Relaxed structures from a DFT study of Co on Ge's site at the 30° Shockley partial in Ge (Fd-3m)

They can include metastable forms and reference structures, such as a clean host or a free molecule. Learned potentials proposed many of the starting structures, and made any amorphous part.

The defect in the dipole's cell (CoGe575, charge +1, net moment 2 μB), relaxed in r2SCAN:
576
Lattice="21.4749 -19.7064 0.976 20.3655 19.7064 -0.8394 0 0 16.0607" pbc="T T T"
Ge 12.513 9.425 -0.336
Ge 28.782 10.232 -0.277
Ge 17.225 6.146 -0.16
Ge 26.508 6.954 -0.181
Ge 26.478 9.405 -0.196
Ge 14.851 10.24 -0.214
Ge 14.876 12.713 -0.19
Ge 17.281 3.686 -0.089
Ge 24.2 6.136 -0.128
Ge 19.548 6.957 -0.131
Ge 19.526 9.417 -0.148
Ge 21.846 10.231 -0.146
Ge 21.852 12.691 -0.117
Ge 17.217 13.519 -0.126
Ge 24.168 13.51 -0.147
Ge 24.205 15.968 -0.078
Ge 21.967 2.862 -0.034
Ge 24.282 3.683 -0.05
Ge 17.276 15.981 -0.045
Ge 19.617 16.808 -0.026
Ge 19.749 -0.414 0.091
Ge 15.198 0.404 0.074
Ge 22.05 0.405 0.072
Ge 12.933 -0.431 0.153
Ge 12.969 -2.902 0.284
Ge 26.896 -2.857 0.275
Ge 29.33 -6.944 0.429
Ge 10.748 -6.305 0.454
Ge 31.662 -6.082 0.533
Ge 10.739 -3.898 0.454
Ge 31.664 -3.582 0.473
Ge 8.415 -7.038 0.584
Ge 6.141 -2.899 0.697
Ge 34.025 -2.796 0.878
Ge 6.204 -0.412 0.873
Ge 3.946 0.427 0.973
Ge 41.288 -0.425 1.11
Ge 39.002 0.419 1.173
Ge 4.232 2.886 1.201
Ge 34.214 -0.327 1.349
Ge 6.601 3.688 1.279
Ge 34.591 3.77 1.447
Ge 6.65 6.156 1.368
Ge 34.609 6.209 1.525
Ge 8.998 6.943 1.58
Ge 11.347 10.273 1.643
Ge 13.712 6.138 1.748
Ge 29.993 6.968 1.683
Ge 29.96 9.42 1.703
Ge 9.598 -0.655 1.79
Ge 11.434 2.81 1.752
Ge 32.255 3.185 1.752
Ge 13.755 3.671 1.833
Ge 27.69 6.143 1.813
Ge 16.04 6.96 1.83
Ge 16.027 9.426 1.807
Ge 25.317 10.22 1.819
Ge 25.314 12.672 1.841
Ge 18.462 2.863 1.942
Ge 27.81 3.695 1.934
Ge 20.717 6.137 1.886
Ge 23.032 6.95 1.877
Ge 23.005 9.407 1.858
Ge 18.357 10.237 1.854
Ge 18.372 12.701 1.886
Ge 20.699 13.517 1.899
Ge 30.094 -0.351 2.045
Ge 25.562 0.41 2.031
Ge 25.48 2.868 1.964
Ge 20.777 3.679 1.95
Ge 20.751 15.977 1.976
Ge 23.073 16.805 1.952
Ge 16.286 -0.42 2.135
Ge 23.258 -0.412 2.068
Ge 11.747 0.383 2.132
Ge 18.587 0.407 2.095
Ge 18.758 -16.813 2.189
Ge 21.082 -15.986 2.168
Ge 21.142 -13.525 2.246
Ge 21.073 -3.686 2.212
Ge 16.422 -2.877 2.225
Ge 23.387 -2.869 2.219
Ge 16.543 -12.679 2.292
Ge 23.468 -12.707 2.262
Ge 16.532 -10.231 2.326
Ge 23.486 -10.243 2.297
Ge 18.843 -9.416 2.29
Ge 25.815 -9.428 2.346
Ge 18.817 -6.961 2.279
Ge 25.805 -6.961 2.327
Ge 14.174 -6.168 2.343
Ge 21.131 -6.144 2.27
Ge 14.128 -3.713 2.29
Ge 28.097 -3.664 2.327
Ge 11.9 -9.464 2.446
Ge 28.135 -6.134 2.409
Ge 9.581 -3.013 2.429
Ge 30.418 -2.788 2.41
Ge 32.2 0.784 2.378
Ge 30.494 -10.276 2.512
Ge 11.883 -7.024 2.473
Ge 32.839 -6.945 2.573
Ge 7.257 -6.226 2.606
Ge 7.277 -3.785 2.65
Ge 35.184 -6.148 2.779
Ge 7.577 0.375 2.798
Ge 35.226 -3.674 2.865
Ge 37.6 -2.891 2.944
Ge 2.829 -0.427 2.974
Ge 0.543 0.416 3.036
Ge 37.872 -0.432 3.17
Ge 35.614 0.415 3.271
Ge 7.801 2.823 3.269
Ge 35.676 2.897 3.434
Ge 33.425 6.982 3.542
Ge 10.176 6.082 3.624
Ge 31.146 6.061 3.64
Ge 10.172 3.585 3.685
Co 31.111 3.773 3.669
Ge 12.511 6.94 3.727
Ge 12.514 9.426 3.68
Ge 28.795 10.221 3.726
Ge 26.519 6.954 3.826
Ge 26.482 9.407 3.813
Ge 14.849 10.247 3.8
Ge 14.867 12.723 3.826
Ge 14.95 2.854 3.885
Ge 17.273 3.679 3.927
Ge 24.267 3.679 3.945
Ge 17.218 6.141 3.855
Ge 24.208 6.137 3.881
Ge 19.542 6.955 3.883
Ge 19.524 9.416 3.864
Ge 21.846 10.232 3.867
Ge 21.859 12.693 3.895
Ge 17.209 13.522 3.895
Ge 24.178 13.511 3.864
Ge 24.225 15.971 3.93
Ge 28.883 0.416 4.029
Ge 21.959 2.86 3.965
Ge 28.998 2.892 3.984
Ge 17.262 15.984 3.98
Ge 19.6 16.809 3.996
Ge 19.793 -0.415 4.093
Ge 26.625 -0.424 4.095
Ge 15.073 0.4 4.123
Ge 22.094 0.404 4.073
Ge 22.216 -16.817 4.17
Ge 17.62 -15.975 4.219
Ge 24.557 -15.988 4.192
Ge 17.593 -3.699 4.233
Ge 19.897 -2.873 4.208
Ge 12.765 -0.457 4.23
Ge 17.673 -13.519 4.287
Ge 24.622 -13.525 4.275
Ge 19.989 -12.702 4.262
Ge 26.961 -12.714 4.341
Ge 19.996 -10.242 4.296
Ge 15.364 -9.437 4.343
Ge 22.316 -9.427 4.301
Ge 15.342 -6.982 4.338
Ge 22.295 -6.967 4.288
Ge 17.65 -6.156 4.287
Ge 24.617 -6.156 4.318
Ge 24.561 -3.697 4.251
Ge 12.971 -2.905 4.306
Ge 26.878 -2.869 4.296
Ge 13.059 -10.283 4.419
Ge 26.988 -10.243 4.368
Ge 29.335 -6.945 4.443
Ge 29.327 -9.429 4.491
Ge 10.701 -6.179 4.478
Ge 31.671 -6.09 4.542
Ge 10.683 -3.715 4.486
Ge 31.684 -3.594 4.479
Ge 8.41 -7.034 4.595
Ge 6.185 -2.93 4.701
Ge 6.4 -0.461 4.818
Ge 34.063 -2.835 4.874
Ge 4.098 0.406 4.937
Ge 32.273 0.689 4.953
Ge 41.218 -0.425 5.167
Ge 38.929 0.418 5.239
Ge 4.255 2.876 5.204
Ge 34.418 -0.392 5.256
Ge 6.616 3.679 5.274
Ge 34.503 3.787 5.43
Ge 6.659 6.15 5.372
Ge 34.589 6.217 5.534
Ge 32.154 3.051 5.579
Ge 9.004 6.941 5.59
Ge 29.989 6.93 5.674
Ge 29.957 9.393 5.704
Ge 11.346 10.274 5.658
Ge 11.404 2.793 5.782
Ge 13.701 6.126 5.767
Ge 27.675 6.138 5.831
Ge 16.032 6.953 5.844
Ge 16.025 9.421 5.818
Ge 25.316 10.217 5.829
Ge 30.25 -0.374 5.937
Ge 13.738 3.653 5.853
Ge 27.694 3.685 5.897
Ge 20.717 6.138 5.897
Ge 23.031 6.95 5.884
Ge 23.003 9.406 5.87
Ge 18.357 10.232 5.867
Ge 18.377 12.695 5.895
Ge 25.308 12.668 5.86
Ge 20.703 13.515 5.909
Ge 18.466 2.864 5.953
Ge 25.403 2.857 5.971
Ge 20.779 3.68 5.96
Ge 20.759 15.976 5.982
Ge 23.084 16.806 5.957
Ge 16.323 -0.423 6.1
Ge 23.218 -0.423 6.119
Ge 18.614 0.407 6.077
Ge 25.507 0.403 6.099
Ge 18.742 -16.814 6.21
Ge 21.071 -15.984 6.19
Ge 21.064 -3.693 6.23
Ge 16.425 -2.88 6.232
Ge 23.376 -2.877 6.238
Ge 21.135 -13.524 6.265
Ge 16.531 -12.684 6.308
Ge 23.462 -12.703 6.281
Ge 16.526 -10.235 6.343
Ge 23.483 -10.24 6.313
Ge 18.838 -9.421 6.308
Ge 18.811 -6.966 6.299
Ge 25.808 -6.96 6.342
Ge 14.177 -6.176 6.35
Ge 21.124 -6.15 6.289
Ge 14.133 -3.719 6.309
Ge 28.104 -3.663 6.34
Ge 11.575 0.356 6.254
Ge 11.896 -9.481 6.432
Ge 25.815 -9.426 6.363
Ge 11.884 -7.039 6.435
Ge 28.14 -6.134 6.421
Ge 30.438 -2.804 6.41
Ge 30.495 -10.278 6.526
Ge 32.835 -6.945 6.594
Ge 7.249 -6.232 6.624
Ge 9.548 -3.002 6.575
Ge 7.255 -3.793 6.698
Ge 35.178 -6.15 6.805
Ge 35.217 -3.676 6.9
Ge 2.896 -0.425 6.929
Ge 7.392 0.413 6.92
Ge 37.579 -2.881 6.971
Ge 0.608 0.417 7.003
Ge 37.731 -0.411 7.234
Ge 9.529 -0.649 7.25
Ge 7.766 2.846 7.302
Ge 35.425 0.453 7.355
Ge 35.6 2.921 7.439
Ge 10.168 6.086 7.644
Ge 33.426 7.005 7.569
Ge 10.155 3.592 7.707
Ge 31.14 3.706 7.725
Ge 31.128 6.162 7.694
Ge 12.506 6.94 7.743
Ge 12.514 9.425 7.694
Ge 28.784 10.219 7.723
Ge 26.501 6.953 7.838
Ge 26.476 9.403 7.827
Ge 14.852 10.239 7.814
Ge 14.877 12.711 7.837
Ge 14.965 2.854 7.897
Ge 28.855 2.896 7.908
Ge 17.28 3.687 7.939
Ge 17.224 6.147 7.868
Ge 24.192 6.136 7.896
Ge 19.547 6.957 7.897
Ge 19.525 9.418 7.88
Ge 21.846 10.231 7.882
Ge 21.851 12.692 7.912
Ge 17.218 13.518 7.903
Ge 24.168 13.509 7.88
Ge 29.068 0.446 7.964
Ge 21.939 2.859 7.987
Ge 24.241 3.682 7.967
Ge 17.277 15.98 7.983
Ge 24.204 15.968 7.95
Ge 19.617 16.808 8.004
Ge 19.743 -0.417 8.122
Ge 26.763 -0.412 8.075
Ge 15.198 0.404 8.104
Ge 22.042 0.402 8.104
Ge 22.231 -16.817 8.174
Ge 17.578 -15.981 8.223
Ge 24.57 -15.99 8.194
Ge 19.889 -2.873 8.225
Ge 12.933 -0.432 8.182
Ge 17.658 -13.524 8.305
Ge 24.628 -13.528 8.282
Ge 19.979 -12.706 8.279
Ge 19.994 -10.245 8.311
Ge 22.315 -9.428 8.317
Ge 22.299 -6.966 8.303
Ge 17.64 -6.151 8.305
Ge 24.622 -6.151 8.332
Ge 17.585 -3.694 8.251
Ge 24.568 -3.69 8.264
Ge 12.969 -2.904 8.313
Ge 26.889 -2.865 8.307
Ge 26.968 -12.723 8.35
Ge 13.05 -10.254 8.441
Ge 26.989 -10.25 8.381
Ge 15.359 -9.431 8.362
Ge 15.333 -6.98 8.357
Ge 29.326 -9.433 8.505
Ge 29.329 -6.949 8.461
Ge 10.748 -6.309 8.481
Ge 10.739 -3.901 8.482
Ge 31.666 -3.595 8.505
Ge 8.416 -7.047 8.595
Ge 31.663 -6.091 8.562
Ge 6.14 -2.898 8.724
Ge 34.037 -2.832 8.911
Ge 6.204 -0.412 8.901
Ge 3.946 0.427 9.002
Ge 41.289 -0.425 9.136
Ge 39.002 0.417 9.197
Ge 4.233 2.885 9.229
Ge 6.602 3.687 9.308
Ge 34.256 -0.385 9.38
Ge 6.65 6.155 9.398
Ge 34.555 3.77 9.514
Ge 34.582 6.209 9.56
Ge 8.999 6.941 9.611
Ge 29.956 7.014 9.697
Ge 29.942 9.449 9.72
Ge 11.347 10.27 9.673
Ge 9.598 -0.656 9.818
Ge 11.436 2.81 9.783
Ge 32.257 2.993 9.763
Ge 13.712 6.138 9.779
Ge 27.666 6.154 9.84
Ge 16.027 9.427 9.838
Ge 25.317 10.222 9.844
Ge 13.757 3.672 9.865
Ge 27.704 3.699 9.921
Ge 20.714 6.138 9.916
Ge 16.041 6.961 9.86
Ge 23.029 6.952 9.903
Ge 23.004 9.408 9.886
Ge 18.358 10.237 9.885
Ge 18.373 12.7 9.915
Ge 25.314 12.673 9.868
Ge 20.7 13.516 9.929
Ge 18.458 2.864 9.974
Ge 25.413 2.866 9.976
Ge 20.771 3.68 9.983
Ge 20.751 15.976 10.006
Ge 23.074 16.804 9.981
Ge 23.252 -0.418 10.1
Ge 30.086 -0.395 10.059
Ge 18.585 0.407 10.127
Ge 25.552 0.409 10.062
Ge 18.744 -16.815 10.204
Ge 21.073 -15.987 10.189
Ge 21.069 -3.69 10.243
Ge 23.382 -2.873 10.25
Ge 16.285 -0.42 10.166
Ge 11.747 0.382 10.162
Ge 21.139 -13.527 10.275
Ge 16.524 -12.688 10.33
Ge 23.466 -12.71 10.292
Ge 23.482 -10.247 10.327
Ge 18.837 -9.421 10.322
Ge 18.814 -6.965 10.31
Ge 21.127 -6.148 10.301
Ge 14.128 -3.712 10.32
Ge 16.421 -2.877 10.256
Ge 16.526 -10.237 10.359
Ge 25.811 -9.434 10.376
Ge 25.8 -6.969 10.357
Ge 14.173 -6.166 10.374
Ge 28.128 -6.147 10.44
Ge 28.085 -3.681 10.357
Ge 30.404 -2.821 10.437
Ge 32.237 0.637 10.396
Ge 30.494 -10.279 10.543
Ge 11.896 -9.463 10.478
Ge 11.882 -7.024 10.504
Ge 9.582 -3.014 10.457
Ge 32.842 -6.949 10.605
Ge 7.259 -6.231 10.625
Ge 7.278 -3.788 10.674
Ge 35.19 -6.163 10.812
Ge 7.577 0.373 10.828
Ge 35.237 -3.696 10.9
Ge 37.606 -2.896 10.975
Ge 2.83 -0.428 11.003
Ge 0.544 0.415 11.065
Ge 37.89 -0.438 11.2
Ge 35.633 0.399 11.302
Ge 7.8 2.822 11.299
Ge 35.702 2.884 11.462
Ge 33.432 7.012 11.589
Ge 10.172 3.584 11.715
Ge 31.099 3.887 11.726
Ge 10.177 6.081 11.655
Ge 31.094 6.292 11.712
Ge 12.514 9.426 11.712
Ge 12.511 6.94 11.758
Ge 26.479 9.418 11.844
Ge 14.85 10.244 11.834
Ge 28.787 10.241 11.756
Ge 14.952 2.855 11.919
Ge 28.872 2.892 11.92
Ge 17.219 6.142 11.887
Ge 24.2 6.14 11.911
Ge 19.544 6.955 11.915
Ge 26.507 6.966 11.856
Ge 19.526 9.416 11.896
Ge 21.848 10.231 11.898
Ge 14.87 12.718 11.863
Ge 21.86 12.692 11.925
Ge 17.211 13.519 11.927
Ge 24.18 13.509 11.895
Ge 28.909 0.42 12.044
Ge 21.952 2.863 12.002
Ge 17.277 3.68 11.962
Ge 24.255 3.683 11.981
Ge 17.265 15.981 12.012
Ge 24.226 15.97 11.96
Ge 19.603 16.806 12.028
Ge 19.795 -0.413 12.124
Ge 26.643 -0.413 12.121
Ge 22.094 0.406 12.104
Ge 22.215 -16.818 12.191
Ge 17.635 -15.979 12.244
Ge 24.556 -15.989 12.217
Ge 19.898 -2.87 12.239
Ge 15.074 0.402 12.154
Ge 17.673 -13.521 12.317
Ge 24.623 -13.527 12.303
Ge 19.988 -12.702 12.292
Ge 19.997 -10.242 12.326
Ge 22.316 -9.427 12.331
Ge 22.296 -6.967 12.318
Ge 24.617 -6.154 12.348
Ge 17.653 -6.15 12.318
Ge 17.595 -3.694 12.264
Ge 24.563 -3.694 12.281
Ge 12.971 -2.902 12.336
Ge 26.877 -2.862 12.324
Ge 12.765 -0.455 12.261
Ge 26.962 -12.715 12.37
Ge 26.988 -10.244 12.398
Ge 15.369 -9.423 12.376
Ge 15.347 -6.972 12.369
Ge 13.069 -10.263 12.455
Ge 29.327 -9.431 12.521
Ge 29.335 -6.947 12.474
Ge 10.701 -6.174 12.508
Ge 10.682 -3.712 12.516
Ge 31.685 -3.599 12.51
Ge 8.405 -7.02 12.624
Ge 31.673 -6.092 12.572
Ge 6.188 -2.936 12.73
Ge 6.401 -0.465 12.848
Ge 34.074 -2.853 12.904
Ge 4.098 0.404 12.967
Ge 32.311 0.637 12.961
Ge 41.225 -0.427 13.199
Ge 4.252 2.875 13.233
Ge 34.449 -0.421 13.287
Ge 38.938 0.415 13.273
Ge 6.614 3.679 13.303
Ge 6.659 6.15 13.403
Ge 34.594 3.781 13.485
Ge 32.304 2.992 13.619
Ge 34.597 6.217 13.57
Ge 9.003 6.94 13.621
Ge 11.345 10.275 13.69
Ge 11.403 2.793 13.814
Ge 13.701 6.126 13.799
Ge 29.955 7.027 13.752
Ge 29.944 9.459 13.757
Ge 13.737 3.653 13.885
Ge 27.718 3.706 13.928
Ge 20.72 6.138 13.931
Ge 27.667 6.159 13.861
Ge 16.033 6.952 13.877
Ge 23.034 6.95 13.92
Ge 16.026 9.42 13.852
Ge 23.004 9.406 13.904
Ge 18.358 10.231 13.899
Ge 25.317 10.219 13.866
Ge 18.378 12.694 13.928
Ge 25.309 12.669 13.894
Ge 20.705 13.514 13.941
Ge 30.267 -0.362 13.972
Ge 18.472 2.865 13.99
Ge 25.424 2.871 13.998
Ge 20.788 3.681 14.001
Ge 20.761 15.975 14.014
Ge 23.086 16.805 13.988
Ge 16.325 -0.419 14.131
Ge 23.229 -0.416 14.147
Ge 18.616 0.409 14.109
Ge 25.52 0.413 14.126
Ge 18.762 -16.818 14.234
Ge 21.083 -15.985 14.215
Ge 21.14 -13.524 14.292
Ge 16.536 -12.682 14.338
Ge 23.465 -12.702 14.31
Ge 23.486 -10.239 14.343
Ge 18.842 -9.417 14.338
Ge 18.815 -6.962 14.329
Ge 21.128 -6.146 14.319
Ge 14.135 -3.713 14.34
Ge 21.069 -3.689 14.26
Ge 16.427 -2.876 14.262
Ge 23.38 -2.871 14.268
Ge 11.574 0.357 14.285
Ge 16.531 -10.232 14.373
Ge 25.816 -9.424 14.393
Ge 25.809 -6.957 14.371
Ge 14.18 -6.167 14.381
Ge 28.141 -6.131 14.45
Ge 28.105 -3.659 14.367
Ge 30.438 -2.798 14.436
Ge 11.9 -9.464 14.467
Ge 11.888 -7.027 14.467
Ge 30.495 -10.279 14.557
Ge 32.835 -6.943 14.627
Ge 9.548 -3.001 14.607
Ge 7.25 -6.233 14.662
Ge 7.255 -3.793 14.733
Ge 35.178 -6.149 14.842
Ge 35.216 -3.675 14.939
Ge 37.581 -2.884 15.002
Ge 2.897 -0.426 14.962
Ge 0.609 0.416 15.037
Ge 7.39 0.411 14.951
Ge 9.528 -0.649 15.283
Ge 37.74 -0.416 15.269
Ge 7.763 2.845 15.333
Ge 35.438 0.451 15.39
Ge 35.677 2.915 15.469
Ge 33.437 7.009 15.603
Ge 10.153 3.592 15.737
Ge 31.184 3.713 15.702
Ge 10.167 6.086 15.674
Ge 31.137 6.169 15.702
Ge 12.505 6.94 15.774
Ge 14.965 2.854 15.928
Ge 28.897 2.906 15.931
Ge 29.081 0.458 15.998
Ge 26.774 -0.405 16.101
Ge 22.233 -16.818 16.207
Ge 24.571 -15.991 16.226
Ge 17.628 -15.98 16.259
Ge 17.673 -13.521 16.331
Ge 24.629 -13.528 16.312
Ge 19.989 -12.702 16.307
Ge 20 -10.241 16.341
Ge 22.32 -9.423 16.347
Ge 22.304 -6.962 16.333
Ge 17.643 -6.148 16.335
Ge 17.588 -3.691 16.28
Ge 24.574 -3.684 16.294
Ge 19.892 -2.87 16.255
Ge 26.969 -12.722 16.381
Ge 26.99 -10.248 16.411
Ge 15.364 -9.427 16.391
Ge 15.336 -6.976 16.386
Ge 24.627 -6.146 16.362
Ge 13.056 -10.25 16.469
Ge 29.326 -9.43 16.535
